Relaxed point defects in CaSi2B2O8 (Pnma)

Each is one defect in a periodic cell, named by the atoms that it adds and removes. Nearby atoms may have rearranged, and its site needn't be the most stable one. Unless it was free, the lattice is the bulk crystal's, which may come from another functional.

One interstitial Fe atom (B16Ca8FeO64Si16, charge +3, atomic moments summing to 4.8 μB), loosely relaxed in r2SCAN:
105
Lattice="-8.0381 -7.7341 0 8.0381 -7.7341 0 0 -7.7341 8.7725" pbc="T T T"
O -1.658 -5.801 0.452
O -1.449 -13.534 0.595
O 2.459 -11.581 0.602
O -5.58 -7.754 0.603
O 2.598 -7.504 0.62
Fe 3.582 -5.8 0.613
O 2.597 -4.097 0.62
Ca 0.999 -13.534 0.68
B -1.974 -12.193 0.675
B -2.159 -7.139 0.67
B 6.065 -7.141 0.675
Ca 0.529 -5.801 0.712
B -2.159 -4.462 0.67
O -1.035 -11.26 1.218
O 7.003 -8.074 1.218
O -0.985 -7.97 1.156
O -0.984 -3.631 1.156
O -3.937 -9.665 1.393
O 4.102 -9.67 1.393
O -3.237 -12.261 1.608
O 4.801 -7.073 1.608
O 4.817 -12.195 1.656
Si 3.568 -11.186 1.708
Si -4.471 -8.149 1.708
O -3.221 -7.141 1.656
Si -4.438 -11.115 1.772
Si 3.601 -8.221 1.772
Si -0.422 -15.9 2.734
Si -0.422 -11.169 2.734
Si -0.433 -8.161 2.682
O 0.82 -7.135 2.741
O 0.82 -4.466 2.742
Si -0.433 -3.441 2.682
O 0.802 -14.854 2.769
O 0.802 -12.214 2.769
O 0.109 -17.409 2.936
O 0.109 -9.66 2.936
O 2.989 -11.259 3.218
O -5.052 -11.223 3.237
O -5.049 -8.076 3.218
O 2.987 -8.112 3.237
O 2.614 -5.8 3.6
B 1.937 -14.85 3.696
Ca 4.939 -13.535 3.68
B -6.099 -12.234 3.674
B 1.938 -12.219 3.696
B 1.939 -7.101 3.674
O -1.577 -15.509 3.805
O 2.545 -13.534 3.776
O -1.578 -11.56 3.805
O 6.473 -11.576 3.76
O -1.565 -7.76 3.759
Ca -3.001 -13.534 3.909
O 1.541 -15.439 5.001
O -6.464 -11.756 5.006
O 1.541 -11.63 5.002
O 5.472 -9.688 5.012
O -2.566 -9.647 5.013
O 1.574 -7.579 5.005
B -1.969 -16.107 5.117
B -1.969 -10.963 5.117
B 6.114 -10.985 5.053
Ca -4.971 -9.674 5.058
Ca 3.067 -9.66 5.059
B -1.924 -8.35 5.054
O 5.053 -15.099 5.549
O 5.052 -11.969 5.548
O -3.039 -15.172 5.594
O -3.039 -11.897 5.595
O -0.165 -13.534 5.818
O -0.804 -18.711 5.974
O -0.83 -16.076 6.045
O -0.83 -10.993 6.044
O -0.803 -8.358 5.974
O -0.168 -5.801 5.976
Si 0.413 -19.767 6.105
Si 0.398 -15.028 6.067
Si 0.398 -12.041 6.067
Si 0.413 -7.302 6.104
Si 4.524 -15.098 7.046
Si 4.524 -11.971 7.046
O 3.148 -18.696 7.137
O -4.89 -16.108 7.138
Si -3.648 -15.064 7.1
Si -3.649 -12.006 7.101
O 3.22 -16.026 7.151
O 3.22 -11.043 7.151
O -4.142 -13.535 7.351
O 4.025 -13.534 7.487
O 0.944 -19.531 7.631
O -7.094 -15.272 7.63
O 1.026 -15.095 7.589
O 1.026 -11.974 7.589
B 2.063 -16.03 8.005
B 2.063 -11.039 8.005
B 2.066 -18.675 8.106
Ca -0.892 -17.375 8.092
B -5.972 -16.128 8.106
Ca -0.892 -9.694 8.093
O -2.428 -19.336 8.18
O -2.555 -15.542 8.2
O 5.61 -15.467 8.18
O -2.556 -11.527 8.2
O 1.538 -17.302 8.3
O 1.537 -9.767 8.301
